Relaxed structures from a DFT study of gaseous SnF3Cl; name: chlorotrifluorotin

They can include metastable forms and fragments. An ion may have rearranged or come apart. Learned potentials proposed many of the starting structures.

The neutral form of SnF3Cl (1 Cl, 3 F and 1 Sn atoms, singlet), relaxed in ωB97X-D3(BJ):
5
pbc="F F F"
Sn 0.028 0 0.02
F 1.444 -1.01 -0.703
F 0.647 1.769 0.214
F -0.31 -0.666 1.749
Cl -1.809 -0.093 -1.281

The cation of SnF3Cl (1 Cl, 3 F and 1 Sn atoms, charge +1, doublet), relaxed in ωB97X-D3(BJ):
5
pbc="F F F"
Sn 0.303 0.031 0.182
F 1.401 -1.033 -0.86
F 0.596 1.857 0.12
F -0.445 -0.686 1.718
Cl -1.854 -0.169 -1.16

The anion of SnF3Cl (1 Cl, 3 F and 1 Sn atoms, charge -1, doublet), relaxed in ωB97X-D3(BJ):
5
pbc="F F F"
Sn 0.067 -0.218 -0.266
F 1.895 -1.037 -0.289
F 0.662 1.626 -0.028
F -0.34 -0.662 1.59
Cl -2.284 0.291 -1.007
